Relaxed structures from a DFT study of these cases:
- a 2-atom Au cluster on bare θ-TaN(0001), ending in Ta
- a single Au adatom on bare θ-TaN(0001), ending in Ta
- a 3-atom Au cluster on bare θ-TaN(0001), ending in Ta
- a 4-atom Au cluster on bare θ-TaN(0001), ending in Ta
- a 5-atom Au cluster on bare θ-TaN(0001), ending in Ta
- a 6-atom Au cluster on bare θ-TaN(0001), ending in Ta

They can include metastable forms and reference structures, such as a clean host or a free molecule. Learned potentials proposed many of the starting structures, and made any amorphous part.

A slab (AuN36Ta48), relaxed in PBEsol with the first 36 atoms held:
85
Lattice="10.1499 0 0 -5.0749 8.79 0 0 0 27.1" pbc="T T F"
Ta 0 0 2
Ta 5.075 0 2
Ta 2.537 1.465 2
Ta 7.612 1.465 2
Ta 0 2.93 2
Ta 5.075 2.93 2
Ta -2.538 4.395 2
Ta 2.537 4.395 2
Ta 0 5.86 2
Ta 5.075 5.86 2
Ta -2.538 7.325 2
Ta 2.537 7.325 2
N 3.383 0 3.44
N 8.458 0 3.44
N 0.846 1.465 3.44
N 5.921 1.465 3.44
N -1.692 2.93 3.44
N 3.383 2.93 3.44
N 0.846 4.395 3.44
N 5.921 4.395 3.44
N -1.692 5.86 3.44
N 3.383 5.86 3.44
N -4.229 7.325 3.44
N 0.846 7.325 3.44
Ta 0 0 4.88
Ta 5.075 0 4.88
Ta 2.537 1.465 4.88
Ta 7.612 1.465 4.88
Ta 0 2.93 4.88
Ta 5.075 2.93 4.88
Ta -2.538 4.395 4.88
Ta 2.537 4.395 4.88
Ta 0 5.86 4.88
Ta 5.075 5.86 4.88
Ta -2.538 7.325 4.88
Ta 2.537 7.325 4.88
N 3.384 0 6.317
N 8.457 -0.001 6.317
N 0.846 1.465 6.317
N 5.92 1.464 6.317
N 3.382 2.931 6.317
N 8.457 2.929 6.317
N 0.845 4.396 6.317
N 5.921 4.395 6.317
N -1.691 5.86 6.317
N 3.382 5.861 6.317
N -4.228 7.325 6.317
N 0.846 7.325 6.321
Ta 0.002 -0.001 7.754
Ta 2.537 1.467 7.754
Ta 7.611 1.462 7.758
Ta -0.002 2.929 7.754
Ta 5.073 2.932 7.754
Ta 2.536 4.398 7.758
Ta 7.612 4.393 7.754
Ta 0.001 5.861 7.761
Ta 5.077 5.861 7.754
Ta -2.535 7.325 7.758
Ta 2.536 7.325 7.761
Ta 0 8.789 7.761
N 3.377 0.008 9.165
N 8.468 0.001 9.165
N 0.846 1.465 9.16
N 5.916 1.474 9.165
N 3.378 2.939 9.164
N 8.453 2.922 9.164
N 0.842 4.386 9.165
N 5.92 4.395 9.16
N -1.698 5.852 9.165
N 3.393 5.859 9.165
N -4.219 7.325 9.164
N 0.846 7.325 9.19
Ta 5.05 0.044 10.624
Ta 2.536 1.471 10.613
Ta 7.616 1.471 10.623
Ta -0.005 2.926 10.613
Ta 5.07 2.934 10.613
Ta 2.541 4.389 10.623
Ta 7.611 4.389 10.613
Ta -0.025 5.817 10.624
Ta 5.081 5.862 10.613
Ta -2.544 7.325 10.623
Ta 2.588 7.325 10.624
Ta -5.069 8.788 10.613
Au 0.846 7.327 12.665

A slab (AuN36Ta48, net moment 7.6 μB), relaxed in r2SCAN+rVV10 with the first 36 atoms held:
85
Lattice="10.1499 0 0 -5.0749 8.79 0 0 0 27.1" pbc="T T F"
Ta 0 0 2
Ta 5.075 0 2
Ta 2.537 1.465 2
Ta 7.612 1.465 2
Ta 0 2.93 2
Ta 5.075 2.93 2
Ta -2.538 4.395 2
Ta 2.537 4.395 2
Ta 0 5.86 2
Ta 5.075 5.86 2
Ta -2.538 7.325 2
Ta 2.537 7.325 2
N 3.383 0 3.44
N 8.458 0 3.44
N 0.846 1.465 3.44
N 5.921 1.465 3.44
N -1.692 2.93 3.44
N 3.383 2.93 3.44
N 0.846 4.395 3.44
N 5.921 4.395 3.44
N -1.692 5.86 3.44
N 3.383 5.86 3.44
N -4.229 7.325 3.44
N 0.846 7.325 3.44
Ta 0 0 4.88
Ta 5.075 0 4.88
Ta 2.537 1.465 4.88
Ta 7.612 1.465 4.88
Ta 0 2.93 4.88
Ta 5.075 2.93 4.88
Ta -2.538 4.395 4.88
Ta 2.537 4.395 4.88
Ta 0 5.86 4.88
Ta 5.075 5.86 4.88
Ta -2.538 7.325 4.88
Ta 2.537 7.325 4.88
N 3.384 0 6.323
N 8.457 -0.001 6.323
N 0.846 1.465 6.322
N 5.92 1.464 6.323
N 3.382 2.931 6.322
N 8.457 2.929 6.322
N 0.845 4.396 6.323
N 5.921 4.395 6.322
N -1.691 5.86 6.323
N 3.382 5.861 6.323
N -4.228 7.325 6.322
N 0.846 7.325 6.327
Ta 0.002 -0.001 7.766
Ta 2.537 1.467 7.766
Ta 7.611 1.463 7.769
Ta -0.002 2.929 7.766
Ta 5.073 2.931 7.766
Ta 2.536 4.397 7.769
Ta 7.612 4.393 7.766
Ta 0 5.861 7.773
Ta 5.076 5.861 7.766
Ta -2.535 7.325 7.769
Ta 2.536 7.325 7.773
Ta 0.001 8.789 7.773
N 3.378 0.007 9.181
N 8.467 0 9.181
N 0.846 1.465 9.178
N 5.917 1.473 9.181
N 3.379 2.937 9.18
N 8.454 2.923 9.18
N 0.841 4.387 9.181
N 5.921 4.395 9.178
N -1.696 5.853 9.181
N 3.392 5.86 9.181
N -4.221 7.325 9.18
N 0.846 7.325 9.207
Ta 2.537 1.468 10.642
Ta 7.618 1.474 10.649
Ta -0.003 2.928 10.642
Ta 5.072 2.932 10.642
Ta 2.543 4.386 10.649
Ta 7.612 4.392 10.642
Ta 5.078 5.861 10.642
Ta -2.548 7.325 10.649
Ta -5.072 8.789 10.642
Ta 5.05 0.043 10.655
Ta -0.025 5.817 10.655
Ta 2.587 7.325 10.655
Au 0.846 7.325 12.711

A slab (AuN36Ta48), relaxed in RPBE with the first 36 atoms held:
85
Lattice="10.1499 0 0 -5.0749 8.79 0 0 0 27.1" pbc="T T F"
Ta 0 0 2
Ta 5.075 0 2
Ta 2.537 1.465 2
Ta 7.612 1.465 2
Ta 0 2.93 2
Ta 5.075 2.93 2
Ta -2.538 4.395 2
Ta 2.537 4.395 2
Ta 0 5.86 2
Ta 5.075 5.86 2
Ta -2.538 7.325 2
Ta 2.537 7.325 2
N 3.383 0 3.44
N 8.458 0 3.44
N 0.846 1.465 3.44
N 5.921 1.465 3.44
N -1.692 2.93 3.44
N 3.383 2.93 3.44
N 0.846 4.395 3.44
N 5.921 4.395 3.44
N -1.692 5.86 3.44
N 3.383 5.86 3.44
N -4.229 7.325 3.44
N 0.846 7.325 3.44
Ta 0 0 4.88
Ta 5.075 0 4.88
Ta 2.537 1.465 4.88
Ta 7.612 1.465 4.88
Ta 0 2.93 4.88
Ta 5.075 2.93 4.88
Ta -2.538 4.395 4.88
Ta 2.537 4.395 4.88
Ta 0 5.86 4.88
Ta 5.075 5.86 4.88
Ta -2.538 7.325 4.88
Ta 2.537 7.325 4.88
N 3.384 0 6.346
N 8.457 -0.001 6.346
N 0.846 1.465 6.345
N 5.92 1.464 6.346
N 3.382 2.931 6.345
N 8.457 2.929 6.345
N 0.845 4.396 6.346
N 5.921 4.395 6.345
N -1.691 5.86 6.346
N 3.382 5.861 6.346
N -4.228 7.325 6.345
N 0.846 7.325 6.349
Ta 0.002 -0.001 7.81
Ta 2.537 1.467 7.81
Ta 7.611 1.462 7.813
Ta -0.002 2.929 7.81
Ta 5.073 2.931 7.81
Ta 2.536 4.398 7.813
Ta 7.612 4.393 7.81
Ta 0 5.861 7.816
Ta 5.077 5.861 7.81
Ta -2.535 7.325 7.813
Ta 2.536 7.325 7.816
Ta 0 8.789 7.816
N 3.379 0.007 9.249
N 8.466 0 9.249
N 0.846 1.465 9.243
N 5.916 1.472 9.249
N 3.379 2.937 9.247
N 8.454 2.922 9.247
N 0.841 4.388 9.249
N 5.92 4.395 9.243
N -1.696 5.852 9.249
N 3.392 5.86 9.249
N -4.221 7.325 9.247
N 0.846 7.325 9.268
Ta 5.054 0.036 10.741
Ta 2.536 1.469 10.726
Ta 7.616 1.472 10.735
Ta -0.004 2.927 10.726
Ta 5.071 2.933 10.726
Ta 2.541 4.388 10.734
Ta 7.611 4.391 10.726
Ta -0.021 5.824 10.741
Ta 5.079 5.862 10.726
Ta -2.546 7.325 10.735
Ta 2.579 7.325 10.741
Ta -5.071 8.788 10.726
Au 0.845 7.327 12.886

A slab (Au2N36Ta48), relaxed in PBEsol with the first 36 atoms held:
86
Lattice="10.1499 0 0 -5.0749 8.79 0 0 0 27.1" pbc="T T F"
Ta 0 0 2
Ta 5.075 0 2
Ta 2.537 1.465 2
Ta 7.612 1.465 2
Ta 0 2.93 2
Ta 5.075 2.93 2
Ta -2.538 4.395 2
Ta 2.537 4.395 2
Ta 0 5.86 2
Ta 5.075 5.86 2
Ta -2.538 7.325 2
Ta 2.537 7.325 2
N 3.383 0 3.44
N 8.458 0 3.44
N 0.846 1.465 3.44
N 5.921 1.465 3.44
N -1.692 2.93 3.44
N 3.383 2.93 3.44
N 0.846 4.395 3.44
N 5.921 4.395 3.44
N -1.692 5.86 3.44
N 3.383 5.86 3.44
N -4.229 7.325 3.44
N 0.846 7.325 3.44
Ta 0 0 4.88
Ta 5.075 0 4.88
Ta 2.537 1.465 4.88
Ta 7.612 1.465 4.88
Ta 0 2.93 4.88
Ta 5.075 2.93 4.88
Ta -2.538 4.395 4.88
Ta 2.537 4.395 4.88
Ta 0 5.86 4.88
Ta 5.075 5.86 4.88
Ta -2.538 7.325 4.88
Ta 2.537 7.325 4.88
N 3.383 0.001 6.317
N 0.845 1.466 6.317
N 5.92 1.464 6.317
N -1.692 2.929 6.317
N 3.381 2.932 6.317
N 0.845 4.396 6.321
N 5.922 4.395 6.316
N -1.689 5.86 6.318
N 3.381 5.86 6.318
N -4.228 7.325 6.316
N 0.845 7.324 6.321
N 3.381 8.788 6.317
Ta 5.073 0.001 7.758
Ta 2.535 1.469 7.755
Ta 7.61 1.461 7.755
Ta -0.002 2.929 7.758
Ta 5.075 2.932 7.751
Ta -2.535 4.393 7.755
Ta 2.535 4.397 7.761
Ta 0.002 5.86 7.765
Ta 5.079 5.86 7.751
Ta -2.535 7.327 7.755
Ta 2.535 7.322 7.761
Ta 5.075 8.788 7.751
N 3.371 0.013 9.164
N 0.841 1.455 9.161
N 5.916 1.475 9.161
N 3.388 2.935 9.162
N 8.446 2.916 9.164
N 0.84 4.385 9.188
N 5.929 4.396 9.159
N -1.7 5.86 9.168
N 3.399 5.86 9.167
N -4.22 7.324 9.159
N 0.84 7.335 9.188
N 3.388 8.783 9.161
Ta 5.049 0.049 10.621
Ta 2.536 1.468 10.621
Ta 7.612 1.462 10.622
Ta -0.026 2.881 10.621
Ta 5.075 2.936 10.609
Ta 2.589 4.384 10.632
Ta 7.606 4.387 10.619
Ta -0.044 5.86 10.634
Ta 5.086 5.859 10.607
Ta -2.544 7.332 10.619
Ta 2.59 7.336 10.631
Ta 5.075 8.783 10.609
Au 0.857 4.38 12.69
Au 0.862 7.343 12.689

A slab (Au2N36Ta48), relaxed in PBEsol with the first 36 atoms held:
86
Lattice="10.1499 0 0 -5.0749 8.79 0 0 0 27.1" pbc="T T F"
Ta 0 0 2
Ta 5.075 0 2
Ta 2.537 1.465 2
Ta 7.612 1.465 2
Ta 0 2.93 2
Ta 5.075 2.93 2
Ta -2.538 4.395 2
Ta 2.537 4.395 2
Ta 0 5.86 2
Ta 5.075 5.86 2
Ta -2.538 7.325 2
Ta 2.537 7.325 2
N 3.383 0 3.44
N 8.458 0 3.44
N 0.846 1.465 3.44
N 5.921 1.465 3.44
N -1.692 2.93 3.44
N 3.383 2.93 3.44
N 0.846 4.395 3.44
N 5.921 4.395 3.44
N -1.692 5.86 3.44
N 3.383 5.86 3.44
N -4.229 7.325 3.44
N 0.846 7.325 3.44
Ta 0 0 4.88
Ta 5.075 0 4.88
Ta 2.537 1.465 4.88
Ta 7.612 1.465 4.88
Ta 0 2.93 4.88
Ta 5.075 2.93 4.88
Ta -2.538 4.395 4.88
Ta 2.537 4.395 4.88
Ta 0 5.86 4.88
Ta 5.075 5.86 4.88
Ta -2.538 7.325 4.88
Ta 2.537 7.325 4.88
N 3.383 -0.001 6.317
N 8.458 0 6.317
N 0.845 1.466 6.317
N 5.92 1.464 6.317
N -1.692 2.931 6.318
N 3.383 2.93 6.317
N 0.845 4.395 6.317
N 5.921 4.395 6.317
N -1.692 5.86 6.32
N 3.384 5.86 6.317
N -4.229 7.325 6.317
N 0.845 7.324 6.317
Ta -0.001 0.002 7.756
Ta 2.536 1.466 7.756
Ta 7.611 1.464 7.756
Ta -0.002 2.933 7.758
Ta 5.074 2.928 7.756
Ta -2.538 4.395 7.76
Ta 2.539 4.396 7.756
Ta 0 5.86 7.76
Ta 5.078 5.86 7.758
Ta -2.538 7.325 7.76
Ta 2.539 7.324 7.756
Ta -0.002 8.787 7.758
N 3.379 0.007 9.163
N 8.458 0 9.159
N 0.841 1.472 9.164
N 5.917 1.458 9.164
N 3.383 2.93 9.159
N 8.454 2.923 9.163
N 0.853 4.395 9.163
N 5.917 4.388 9.163
N -1.692 5.86 9.185
N 3.391 5.86 9.164
N -4.234 7.331 9.163
N 0.853 7.325 9.163
Ta -0.003 0.004 10.614
Ta 5.08 0.009 10.618
Ta 2.535 1.469 10.614
Ta 7.61 1.46 10.614
Ta 0.005 2.92 10.618
Ta 5.072 2.925 10.614
Ta 2.542 4.394 10.614
Ta 7.598 4.371 10.626
Ta 0.027 5.86 10.626
Ta 5.063 5.86 10.618
Ta -2.551 7.348 10.626
Ta 2.542 7.325 10.614
Au -1.693 5.854 12.695
Au -1.694 5.815 15.197

A slab (Au2N36Ta48, net moment 6.8 μB), relaxed in r2SCAN+rVV10 with the first 36 atoms held:
86
Lattice="10.1499 0 0 -5.0749 8.79 0 0 0 27.1" pbc="T T F"
Ta 0 0 2
Ta 5.075 0 2
Ta 2.537 1.465 2
Ta 7.612 1.465 2
Ta 0 2.93 2
Ta 5.075 2.93 2
Ta -2.538 4.395 2
Ta 2.537 4.395 2
Ta 0 5.86 2
Ta 5.075 5.86 2
Ta -2.538 7.325 2
Ta 2.537 7.325 2
N 3.383 0 3.44
N 8.458 0 3.44
N 0.846 1.465 3.44
N 5.921 1.465 3.44
N -1.692 2.93 3.44
N 3.383 2.93 3.44
N 0.846 4.395 3.44
N 5.921 4.395 3.44
N -1.692 5.86 3.44
N 3.383 5.86 3.44
N -4.229 7.325 3.44
N 0.846 7.325 3.44
Ta 0 0 4.88
Ta 5.075 0 4.88
Ta 2.537 1.465 4.88
Ta 7.612 1.465 4.88
Ta 0 2.93 4.88
Ta 5.075 2.93 4.88
Ta -2.538 4.395 4.88
Ta 2.537 4.395 4.88
Ta 0 5.86 4.88
Ta 5.075 5.86 4.88
Ta -2.538 7.325 4.88
Ta 2.537 7.325 4.88
N 3.383 0.001 6.322
N 0.845 1.466 6.322
N 5.92 1.464 6.322
N -1.692 2.929 6.322
N 3.382 2.932 6.323
N 0.845 4.396 6.327
N 5.922 4.395 6.322
N -1.689 5.86 6.324
N 3.382 5.86 6.324
N -4.228 7.325 6.322
N 0.845 7.324 6.327
N 3.382 8.788 6.323
Ta 5.074 0 7.77
Ta 2.535 1.469 7.766
Ta 7.61 1.461 7.766
Ta -0.001 2.93 7.77
Ta 5.075 2.932 7.763
Ta -2.535 4.394 7.767
Ta 2.534 4.397 7.773
Ta 0.002 5.86 7.778
Ta 5.079 5.86 7.763
Ta -2.535 7.327 7.767
Ta 2.535 7.322 7.773
Ta 5.075 8.788 7.763
N 3.372 0.013 9.179
N 0.841 1.457 9.178
N 5.915 1.473 9.178
N 3.387 2.936 9.178
N 8.447 2.917 9.179
N 0.841 4.386 9.207
N 5.929 4.396 9.177
N -1.698 5.86 9.184
N 3.398 5.86 9.183
N -4.221 7.324 9.177
N 0.841 7.334 9.207
N 3.387 8.784 9.178
Ta 5.048 0.05 10.648
Ta 2.538 1.465 10.65
Ta 7.613 1.465 10.65
Ta -0.027 2.881 10.648
Ta 5.073 2.935 10.637
Ta 7.608 4.388 10.647
Ta 5.084 5.86 10.636
Ta -2.542 7.332 10.647
Ta 5.073 8.785 10.637
Ta 2.592 4.382 10.66
Ta -0.045 5.86 10.666
Ta 2.592 7.338 10.66
Au 0.86 4.367 12.732
Au 0.862 7.354 12.733

A slab (Au2N36Ta48), relaxed in RPBE with the first 36 atoms held:
86
Lattice="10.1499 0 0 -5.0749 8.79 0 0 0 27.1" pbc="T T F"
Ta 0 0 2
Ta 5.075 0 2
Ta 2.537 1.465 2
Ta 7.612 1.465 2
Ta 0 2.93 2
Ta 5.075 2.93 2
Ta -2.538 4.395 2
Ta 2.537 4.395 2
Ta 0 5.86 2
Ta 5.075 5.86 2
Ta -2.538 7.325 2
Ta 2.537 7.325 2
N 3.383 0 3.44
N 8.458 0 3.44
N 0.846 1.465 3.44
N 5.921 1.465 3.44
N -1.692 2.93 3.44
N 3.383 2.93 3.44
N 0.846 4.395 3.44
N 5.921 4.395 3.44
N -1.692 5.86 3.44
N 3.383 5.86 3.44
N -4.229 7.325 3.44
N 0.846 7.325 3.44
Ta 0 0 4.88
Ta 5.075 0 4.88
Ta 2.537 1.465 4.88
Ta 7.612 1.465 4.88
Ta 0 2.93 4.88
Ta 5.075 2.93 4.88
Ta -2.538 4.395 4.88
Ta 2.537 4.395 4.88
Ta 0 5.86 4.88
Ta 5.075 5.86 4.88
Ta -2.538 7.325 4.88
Ta 2.537 7.325 4.88
N 3.383 0.001 6.345
N 0.845 1.466 6.344
N 5.92 1.464 6.344
N -1.692 2.929 6.345
N 3.382 2.932 6.345
N 0.845 4.397 6.35
N 5.922 4.395 6.344
N -1.689 5.86 6.347
N 3.382 5.86 6.346
N -4.228 7.325 6.344
N 0.845 7.323 6.35
N 3.382 8.788 6.345
Ta 5.073 0 7.813
Ta 2.535 1.469 7.81
Ta 7.61 1.461 7.81
Ta -0.002 2.93 7.813
Ta 5.075 2.932 7.806
Ta -2.535 4.393 7.811
Ta 2.535 4.398 7.817
Ta 0.002 5.86 7.825
Ta 5.079 5.86 7.806
Ta -2.535 7.327 7.811
Ta 2.535 7.322 7.817
Ta 5.075 8.788 7.806
N 3.373 0.013 9.246
N 0.841 1.457 9.243
N 5.916 1.473 9.243
N 3.386 2.936 9.246
N 8.448 2.917 9.246
N 5.929 4.396 9.243
N -4.22 7.324 9.243
N 3.386 8.784 9.246
N 0.841 4.387 9.272
N -1.697 5.86 9.256
N 3.397 5.86 9.252
N 0.841 7.333 9.272
Ta 5.05 0.047 10.732
Ta 2.537 1.467 10.732
Ta 7.612 1.463 10.732
Ta -0.025 2.883 10.732
Ta 5.074 2.936 10.72
Ta 2.585 4.384 10.748
Ta 7.607 4.389 10.732
Ta 5.084 5.86 10.719
Ta -2.543 7.331 10.732
Ta 2.585 7.336 10.748
Ta 5.075 8.784 10.72
Ta -0.035 5.86 10.765
Au 0.859 4.331 12.899
Au 0.861 7.391 12.899

A slab (Au2N36Ta48, net moment 7.4 μB), relaxed in r2SCAN+rVV10 with the first 36 atoms held:
86
Lattice="10.1499 0 0 -5.0749 8.79 0 0 0 27.1" pbc="T T F"
Ta 0 0 2
Ta 5.075 0 2
Ta 2.537 1.465 2
Ta 7.612 1.465 2
Ta 0 2.93 2
Ta 5.075 2.93 2
Ta -2.538 4.395 2
Ta 2.537 4.395 2
Ta 0 5.86 2
Ta 5.075 5.86 2
Ta -2.538 7.325 2
Ta 2.537 7.325 2
N 3.383 0 3.44
N 8.458 0 3.44
N 0.846 1.465 3.44
N 5.921 1.465 3.44
N -1.692 2.93 3.44
N 3.383 2.93 3.44
N 0.846 4.395 3.44
N 5.921 4.395 3.44
N -1.692 5.86 3.44
N 3.383 5.86 3.44
N -4.229 7.325 3.44
N 0.846 7.325 3.44
Ta 0 0 4.88
Ta 5.075 0 4.88
Ta 2.537 1.465 4.88
Ta 7.612 1.465 4.88
Ta 0 2.93 4.88
Ta 5.075 2.93 4.88
Ta -2.538 4.395 4.88
Ta 2.537 4.395 4.88
Ta 0 5.86 4.88
Ta 5.075 5.86 4.88
Ta -2.538 7.325 4.88
Ta 2.537 7.325 4.88
N 3.383 -0.001 6.323
N 8.458 0 6.323
N 0.845 1.466 6.322
N 5.92 1.464 6.322
N -1.692 2.931 6.323
N 3.383 2.93 6.323
N 0.845 4.396 6.323
N 5.921 4.395 6.323
N -1.692 5.86 6.326
N 3.384 5.86 6.322
N -4.229 7.325 6.323
N 0.845 7.324 6.323
Ta -0.001 0.002 7.767
Ta 2.536 1.466 7.767
Ta 7.611 1.464 7.767
Ta -0.002 2.932 7.769
Ta 5.074 2.928 7.767
Ta -2.538 4.395 7.772
Ta 2.539 4.396 7.767
Ta 0 5.86 7.772
Ta 5.077 5.86 7.769
Ta -2.538 7.325 7.772
Ta 2.539 7.324 7.767
Ta -0.002 8.788 7.769
N 3.379 0.006 9.178
N 8.458 0 9.175
N 0.842 1.471 9.179
N 5.917 1.459 9.179
N 3.383 2.93 9.175
N 8.454 2.924 9.178
N 0.853 4.395 9.178
N 5.917 4.389 9.178
N -1.692 5.86 9.202
N 3.39 5.86 9.179
N -4.233 7.331 9.178
N 0.852 7.325 9.178
Ta -0.003 0.004 10.643
Ta 5.081 0.011 10.646
Ta 2.535 1.469 10.643
Ta 7.61 1.461 10.643
Ta 0.006 2.919 10.647
Ta 5.072 2.926 10.643
Ta 2.542 4.395 10.643
Ta 5.062 5.86 10.646
Ta 2.542 7.325 10.643
Ta 7.598 4.371 10.657
Ta 0.027 5.86 10.657
Ta -2.551 7.349 10.657
Au -1.692 5.855 12.728
Au -1.695 5.817 15.236

A slab (Au2N36Ta48), relaxed in RPBE with the first 36 atoms held:
86
Lattice="10.1499 0 0 -5.0749 8.79 0 0 0 27.1" pbc="T T F"
Ta 0 0 2
Ta 5.075 0 2
Ta 2.537 1.465 2
Ta 7.612 1.465 2
Ta 0 2.93 2
Ta 5.075 2.93 2
Ta -2.538 4.395 2
Ta 2.537 4.395 2
Ta 0 5.86 2
Ta 5.075 5.86 2
Ta -2.538 7.325 2
Ta 2.537 7.325 2
N 3.383 0 3.44
N 8.458 0 3.44
N 0.846 1.465 3.44
N 5.921 1.465 3.44
N -1.692 2.93 3.44
N 3.383 2.93 3.44
N 0.846 4.395 3.44
N 5.921 4.395 3.44
N -1.692 5.86 3.44
N 3.383 5.86 3.44
N -4.229 7.325 3.44
N 0.846 7.325 3.44
Ta 0 0 4.88
Ta 5.075 0 4.88
Ta 2.537 1.465 4.88
Ta 7.612 1.465 4.88
Ta 0 2.93 4.88
Ta 5.075 2.93 4.88
Ta -2.538 4.395 4.88
Ta 2.537 4.395 4.88
Ta 0 5.86 4.88
Ta 5.075 5.86 4.88
Ta -2.538 7.325 4.88
Ta 2.537 7.325 4.88
N 8.458 0 6.346
N 0.845 1.466 6.345
N 5.92 1.464 6.345
N -1.692 2.931 6.346
N 3.383 2.93 6.346
N 0.845 4.396 6.346
N 5.922 4.395 6.346
N -1.692 5.86 6.349
N 3.384 5.86 6.345
N -4.228 7.325 6.346
N 0.845 7.324 6.346
N -1.692 8.789 6.346
Ta 0 0.002 7.81
Ta 2.536 1.466 7.81
Ta 7.611 1.464 7.81
Ta -0.002 2.933 7.813
Ta 5.074 2.928 7.81
Ta -2.538 4.395 7.816
Ta 2.539 4.396 7.81
Ta -0.001 5.86 7.816
Ta 5.078 5.86 7.813
Ta -2.538 7.325 7.816
Ta 2.539 7.324 7.81
Ta -0.002 8.787 7.813
N 3.379 0.006 9.247
N 8.458 0 9.24
N 0.842 1.472 9.247
N 5.917 1.458 9.247
N 3.383 2.93 9.24
N 8.454 2.924 9.247
N 0.853 4.396 9.247
N 5.918 4.389 9.247
N 3.391 5.86 9.247
N -4.232 7.331 9.247
N 0.853 7.324 9.247
N -1.692 5.86 9.27
Ta 5.081 0.011 10.73
Ta 10.146 0.005 10.726
Ta 2.535 1.47 10.726
Ta 7.61 1.46 10.726
Ta 0.006 2.919 10.73
Ta 5.071 2.925 10.726
Ta 2.543 4.394 10.726
Ta 7.599 4.372 10.743
Ta 0.026 5.86 10.743
Ta 5.062 5.86 10.73
Ta -2.551 7.348 10.743
Ta 2.543 7.326 10.726
Au -1.692 5.857 12.898
Au -1.694 5.843 15.466

A slab (Au3N36Ta48), relaxed in PBEsol with the first 36 atoms held:
87
Lattice="10.1499 0 0 -5.0749 8.79 0 0 0 27.1" pbc="T T F"
Ta 0 0 2
Ta 5.075 0 2
Ta 2.537 1.465 2
Ta 7.612 1.465 2
Ta 0 2.93 2
Ta 5.075 2.93 2
Ta -2.538 4.395 2
Ta 2.537 4.395 2
Ta 0 5.86 2
Ta 5.075 5.86 2
Ta -2.538 7.325 2
Ta 2.537 7.325 2
N 3.383 0 3.44
N 8.458 0 3.44
N 0.846 1.465 3.44
N 5.921 1.465 3.44
N -1.692 2.93 3.44
N 3.383 2.93 3.44
N 0.846 4.395 3.44
N 5.921 4.395 3.44
N -1.692 5.86 3.44
N 3.383 5.86 3.44
N -4.229 7.325 3.44
N 0.846 7.325 3.44
Ta 0 0 4.88
Ta 5.075 0 4.88
Ta 2.537 1.465 4.88
Ta 7.612 1.465 4.88
Ta 0 2.93 4.88
Ta 5.075 2.93 4.88
Ta -2.538 4.395 4.88
Ta 2.537 4.395 4.88
Ta 0 5.86 4.88
Ta 5.075 5.86 4.88
Ta -2.538 7.325 4.88
Ta 2.537 7.325 4.88
N 8.457 -0.001 6.321
N 0.844 1.466 6.316
N 5.921 1.462 6.318
N 3.382 2.931 6.316
N 8.457 2.929 6.318
N 0.844 4.396 6.318
N 5.921 4.397 6.316
N -1.691 5.86 6.321
N 3.384 5.862 6.317
N -4.228 7.325 6.318
N 0.846 7.325 6.322
N -1.689 8.789 6.318
Ta 2.537 1.468 7.748
Ta 5.073 2.932 7.748
Ta 0 0.001 7.756
Ta 7.611 1.46 7.759
Ta -0.004 2.929 7.756
Ta -2.538 4.395 7.756
Ta 2.536 4.397 7.752
Ta -0.002 5.859 7.761
Ta 5.077 5.863 7.756
Ta -2.533 7.324 7.759
Ta 2.539 7.326 7.761
Ta 0.002 8.787 7.763
N 3.384 0.013 9.165
N 8.47 -0.001 9.185
N 0.851 1.474 9.16
N 5.909 1.47 9.165
N 3.379 2.937 9.155
N 8.449 2.923 9.162
N 0.847 4.381 9.166
N 5.91 4.396 9.16
N -1.697 5.851 9.185
N 3.395 5.852 9.166
N -4.219 7.329 9.162
N 0.851 7.316 9.183
Ta 0.055 0.012 10.621
Ta 5.048 0.047 10.645
Ta 2.538 1.472 10.602
Ta 7.589 1.512 10.631
Ta -0.003 2.923 10.627
Ta 5.068 2.933 10.602
Ta 2.542 4.388 10.613
Ta 7.574 4.353 10.62
Ta 0.023 5.82 10.628
Ta 5.083 5.859 10.627
Ta 2.561 7.285 10.628
Ta -2.566 7.369 10.631
Au 8.435 0.003 12.681
Au -1.681 5.88 12.68
Au 0.838 7.339 12.742
